Relaxed surfaces of Fe6CoAl (P4/mmm)

Miller indices refer to the conventional cell with roughly a = 4.0 Å, c = 5.8 Å. A slab's termination, or an adsorbate's site, needn't be the most stable one. Unless it was free, the lattice is the bulk crystal's, which may come from another functional.

A (112) slab (5 Al, 5 Co and 30 Fe atoms, net moment 83.2 μB), relaxed in RPBE:
40
Lattice="5.7302 0 0 0 8.2386 0 0 0 22.4568" pbc="T T F"
Al 2.865 4.33 7.036
Fe 1.497 2.185 7.087
Fe 4.233 2.185 7.087
Fe 0 0.241 7.168
Co 2.865 0.181 7.227
Fe 0 4.287 7.194
Fe 1.405 6.428 7.172
Fe 4.325 6.428 7.172
Fe 1.421 0.184 9.142
Fe 4.309 0.184 9.142
Al 0 2.287 9.158
Fe 2.865 2.288 9.175
Fe 1.44 4.379 9.195
Fe 4.29 4.379 9.195
Co 0 6.403 9.176
Fe 2.865 6.396 9.175
Fe 0 0.268 11.228
Al 2.865 0.268 11.228
Fe 0 4.387 11.228
Co 2.865 4.387 11.228
Fe 1.435 6.402 11.194
Fe 4.295 6.402 11.194
Fe 1.435 2.372 11.263
Fe 4.295 2.372 11.263
Fe 1.421 0.351 13.315
Fe 4.309 0.351 13.315
Co 0 2.371 13.281
Fe 2.865 2.378 13.282
Fe 1.44 4.395 13.262
Fe 4.29 4.395 13.262
Al 0 6.486 13.298
Fe 2.865 6.486 13.282
Co 2.865 0.354 15.229
Fe 0 0.295 15.289
Fe 1.405 2.346 15.285
Fe 4.325 2.346 15.285
Fe 0 4.487 15.262
Al 2.865 4.443 15.421
Fe 1.497 6.589 15.37
Fe 4.233 6.589 15.37

A (112) slab with O added as an adsorbate (10 Al, 10 Co, 60 Fe and 1 O atoms, net moment 168.3 μB), relaxed in RPBE with the first 48 atoms held:
81
Lattice="5.7302 8.2386 0 -5.7302 8.2386 0 0 0 22.4568" pbc="T T F"
Fe -1.497 2.185 5.837
Fe 1.497 2.185 5.837
Al -2.865 4.33 5.786
Al 2.865 4.33 5.786
Fe -1.497 10.424 5.837
Fe 1.497 10.424 5.837
Fe 0 0.241 5.918
Fe 0 4.287 5.944
Fe -4.325 6.428 5.922
Fe -1.405 6.428 5.922
Fe 1.405 6.428 5.922
Fe 4.325 6.428 5.922
Fe 0 8.479 5.918
Fe 0 12.525 5.944
Co -2.865 8.42 5.977
Co 2.865 8.42 5.977
Al 0 2.287 7.908
Fe -1.44 4.379 7.945
Fe 1.44 4.379 7.945
Fe -2.865 6.396 7.925
Co 0 6.403 7.926
Fe 2.865 6.396 7.925
Fe -4.309 8.422 7.892
Fe -1.421 8.422 7.892
Fe 1.421 8.422 7.892
Fe 4.309 8.422 7.892
Fe -2.865 10.526 7.925
Al 0 10.526 7.908
Fe 2.865 10.526 7.925
Fe -1.44 12.617 7.945
Fe 1.44 12.617 7.945
Co 0 14.641 7.926
Fe -4.295 6.402 9.944
Fe -1.435 6.402 9.944
Fe 1.435 6.402 9.944
Fe 4.295 6.402 9.944
Fe 0 0.268 9.978
Fe -1.435 2.372 10.013
Fe 1.435 2.372 10.013
Co -2.865 4.387 9.978
Fe 0 4.387 9.978
Co 2.865 4.387 9.978
Al -2.865 8.506 9.978
Fe 0 8.506 9.978
Al 2.865 8.506 9.978
Fe -1.435 10.611 10.013
Fe 1.435 10.611 10.013
Fe 0 12.625 9.978
Co -0.001 2.36 12.023
Fe -1.443 4.384 12.005
Fe 1.459 4.384 12.045
Fe -2.865 6.476 12.036
Fe 2.865 6.477 12.037
Fe -2.865 10.59 12.029
Co 0.001 10.599 12.023
Fe 2.865 10.603 12.021
Fe -1.459 12.623 12.045
Fe 1.443 12.622 12.005
Al 0.009 6.466 12.064
Fe -4.312 8.57 12.061
Fe -1.418 8.57 12.061
Fe 1.413 8.574 12.056
Fe 4.317 8.574 12.056
Al -0.009 14.705 12.064
Co 2.865 8.622 13.938
Fe -0.008 0.28 14.03
Fe -1.411 2.337 14.027
Fe 1.386 2.312 14.028
Fe -0.041 4.442 13.993
Fe 0.008 8.518 14.03
Co -2.865 8.578 13.98
Fe -1.386 10.551 14.028
Fe 1.411 10.576 14.027
Fe 0.041 12.681 13.993
Fe -4.241 6.581 14.133
Fe -1.489 6.581 14.133
Al -2.865 4.436 14.174
Fe 1.456 6.558 14.219
Fe 4.275 6.558 14.219
Al 2.865 4.32 14.252
O 2.865 5.816 15.298

A (112) slab with O added as an adsorbate (10 Al, 10 Co, 60 Fe and 1 O atoms, net moment 167.6 μB), relaxed in RPBE with the first 48 atoms held:
81
Lattice="5.7302 8.2386 0 -5.7302 8.2386 0 0 0 22.4568" pbc="T T F"
Fe -1.497 2.185 5.837
Fe 1.497 2.185 5.837
Al -2.865 4.33 5.786
Al 2.865 4.33 5.786
Fe -1.497 10.424 5.837
Fe 1.497 10.424 5.837
Fe 0 0.241 5.918
Fe 0 4.287 5.944
Fe -4.325 6.428 5.922
Fe -1.405 6.428 5.922
Fe 1.405 6.428 5.922
Fe 4.325 6.428 5.922
Fe 0 8.479 5.918
Fe 0 12.525 5.944
Co -2.865 8.42 5.977
Co 2.865 8.42 5.977
Al 0 2.287 7.908
Fe -1.44 4.379 7.945
Fe 1.44 4.379 7.945
Fe -2.865 6.396 7.925
Co 0 6.403 7.926
Fe 2.865 6.396 7.925
Fe -4.309 8.422 7.892
Fe -1.421 8.422 7.892
Fe 1.421 8.422 7.892
Fe 4.309 8.422 7.892
Fe -2.865 10.526 7.925
Al 0 10.526 7.908
Fe 2.865 10.526 7.925
Fe -1.44 12.617 7.945
Fe 1.44 12.617 7.945
Co 0 14.641 7.926
Fe -4.295 6.402 9.944
Fe -1.435 6.402 9.944
Fe 1.435 6.402 9.944
Fe 4.295 6.402 9.944
Fe 0 0.268 9.978
Fe -1.435 2.372 10.013
Fe 1.435 2.372 10.013
Co -2.865 4.387 9.978
Fe 0 4.387 9.978
Co 2.865 4.387 9.978
Al -2.865 8.506 9.978
Fe 0 8.506 9.978
Al 2.865 8.506 9.978
Fe -1.435 10.611 10.013
Fe 1.435 10.611 10.013
Fe 0 12.625 9.978
Co 0 2.367 12.029
Fe -1.438 4.388 12.019
Fe 1.438 4.388 12.019
Fe -2.868 6.477 12.03
Fe 2.868 6.477 12.03
Fe -2.871 10.611 12.048
Co 0 10.597 12.03
Fe 2.871 10.611 12.048
Fe -1.428 12.623 11.999
Fe 1.428 12.623 11.999
Al 0 14.72 12.05
Al 0 6.471 12.063
Fe -4.309 8.583 12.056
Fe -1.423 8.579 12.067
Fe 1.423 8.579 12.067
Fe 4.309 8.583 12.056
Fe 0 0.243 14.015
Fe 0 8.522 14.04
Co -2.877 8.585 13.973
Co 2.877 8.585 13.973
Fe -1.407 10.567 14.033
Fe 1.407 10.567 14.033
Fe 0 12.705 14.015
Fe -1.437 2.35 14.109
Fe 1.437 2.35 14.109
Al -2.903 4.442 14.123
Al 2.903 4.442 14.123
Fe 0 4.519 14.078
Fe -4.234 6.578 14.124
Fe -1.502 6.577 14.121
Fe 1.502 6.577 14.121
Fe 4.234 6.578 14.124
O 0 2.919 15.197

A (112) slab with O added as an adsorbate (10 Al, 10 Co, 60 Fe and 1 O atoms, net moment 167.3 μB), relaxed in RPBE with the first 48 atoms held:
81
Lattice="5.7302 8.2386 0 -5.7302 8.2386 0 0 0 22.4568" pbc="T T F"
Fe -1.497 2.185 5.837
Fe 1.497 2.185 5.837
Al -2.865 4.33 5.786
Al 2.865 4.33 5.786
Fe -1.497 10.424 5.837
Fe 1.497 10.424 5.837
Fe 0 0.241 5.918
Fe 0 4.287 5.944
Fe -4.325 6.428 5.922
Fe -1.405 6.428 5.922
Fe 1.405 6.428 5.922
Fe 4.325 6.428 5.922
Fe 0 8.479 5.918
Fe 0 12.525 5.944
Co -2.865 8.42 5.977
Co 2.865 8.42 5.977
Al 0 2.287 7.908
Fe -1.44 4.379 7.945
Fe 1.44 4.379 7.945
Fe -2.865 6.396 7.925
Co 0 6.403 7.926
Fe 2.865 6.396 7.925
Fe -4.309 8.422 7.892
Fe -1.421 8.422 7.892
Fe 1.421 8.422 7.892
Fe 4.309 8.422 7.892
Fe -2.865 10.526 7.925
Al 0 10.526 7.908
Fe 2.865 10.526 7.925
Fe -1.44 12.617 7.945
Fe 1.44 12.617 7.945
Co 0 14.641 7.926
Fe -4.295 6.402 9.944
Fe -1.435 6.402 9.944
Fe 1.435 6.402 9.944
Fe 4.295 6.402 9.944
Fe 0 0.268 9.978
Fe -1.435 2.372 10.013
Fe 1.435 2.372 10.013
Co -2.865 4.387 9.978
Fe 0 4.387 9.978
Co 2.865 4.387 9.978
Al -2.865 8.506 9.978
Fe 0 8.506 9.978
Al 2.865 8.506 9.978
Fe -1.435 10.611 10.013
Fe 1.435 10.611 10.013
Fe 0 12.625 9.978
Co 0 2.368 12.023
Fe -1.439 4.393 12.001
Fe 1.439 4.393 12.001
Fe -2.855 6.485 12.048
Al 0 6.48 12.045
Fe 2.855 6.485 12.048
Fe -2.866 10.617 12.023
Co 0 10.618 12.033
Fe 2.866 10.617 12.023
Fe -1.443 12.641 12.011
Fe 1.443 12.641 12.011
Al 0 14.727 12.049
Fe -4.308 8.588 12.065
Fe -1.411 8.593 12.078
Fe 1.411 8.593 12.078
Fe 4.308 8.588 12.065
Fe 0 0.303 14.046
Fe -1.404 2.366 14.028
Fe 1.404 2.366 14.028
Fe 0 4.449 13.993
Co -2.871 8.622 13.96
Co 2.871 8.622 13.96
Fe -1.428 10.636 14.031
Fe 1.428 10.636 14.031
Fe 0 12.749 14.011
Fe -4.236 6.597 14.123
Fe 4.236 6.597 14.123
Fe 0 8.666 14.099
Al -2.845 4.48 14.162
Al 2.845 4.48 14.162
Fe -1.497 6.625 14.201
Fe 1.497 6.625 14.201
O 0 7.131 15.242

A (112) slab (10 Al, 10 Co and 60 Fe atoms, net moment 168.1 μB), relaxed in RPBE with the first 48 atoms held:
80
Lattice="5.7302 8.2386 0 -5.7302 8.2386 0 0 0 22.4568" pbc="T T F"
Fe -1.497 2.185 5.837
Fe 1.497 2.185 5.837
Al -2.865 4.33 5.786
Al 2.865 4.33 5.786
Fe -1.497 10.424 5.837
Fe 1.497 10.424 5.837
Fe 0 0.241 5.918
Fe 0 4.287 5.944
Fe -4.325 6.428 5.922
Fe -1.405 6.428 5.922
Fe 1.405 6.428 5.922
Fe 4.325 6.428 5.922
Fe 0 8.479 5.918
Fe 0 12.525 5.944
Co -2.865 8.42 5.977
Co 2.865 8.42 5.977
Al 0 2.287 7.908
Fe -1.44 4.379 7.945
Fe 1.44 4.379 7.945
Fe -2.865 6.396 7.925
Co 0 6.403 7.926
Fe 2.865 6.396 7.925
Fe -4.309 8.422 7.892
Fe -1.421 8.422 7.892
Fe 1.421 8.422 7.892
Fe 4.309 8.422 7.892
Fe -2.865 10.526 7.925
Al 0 10.526 7.908
Fe 2.865 10.526 7.925
Fe -1.44 12.617 7.945
Fe 1.44 12.617 7.945
Co 0 14.641 7.926
Fe -4.295 6.402 9.944
Fe -1.435 6.402 9.944
Fe 1.435 6.402 9.944
Fe 4.295 6.402 9.944
Fe 0 0.268 9.978
Fe -1.435 2.372 10.013
Fe 1.435 2.372 10.013
Co -2.865 4.387 9.978
Fe 0 4.387 9.978
Co 2.865 4.387 9.978
Al -2.865 8.506 9.978
Fe 0 8.506 9.978
Al 2.865 8.506 9.978
Fe -1.435 10.611 10.013
Fe 1.435 10.611 10.013
Fe 0 12.625 9.978
Co -0.001 2.363 12.033
Fe -1.439 4.386 12.016
Fe 1.438 4.389 12.018
Fe -2.865 6.478 12.034
Fe 2.865 6.476 12.033
Fe -2.865 10.609 12.034
Co 0.001 10.601 12.033
Fe 2.865 10.605 12.034
Fe -1.438 12.627 12.018
Fe 1.439 12.625 12.016
Al -0.001 6.476 12.053
Fe -4.31 8.581 12.069
Fe -1.42 8.581 12.069
Fe 1.419 8.58 12.067
Fe 4.311 8.58 12.067
Al 0.001 14.715 12.053
Fe -0.002 0.278 14.05
Fe -1.406 2.332 14.038
Fe 1.405 2.332 14.036
Fe -0.002 4.473 14.022
Fe 0.002 8.517 14.05
Co -2.865 8.582 13.986
Co 2.865 8.58 13.981
Fe -1.405 10.57 14.036
Fe 1.406 10.57 14.038
Fe 0.002 12.711 14.022
Fe -4.228 6.576 14.125
Fe -1.502 6.576 14.125
Fe 1.505 6.571 14.118
Fe 4.226 6.571 14.118
Al -2.865 4.428 14.177
Al 2.865 4.425 14.179
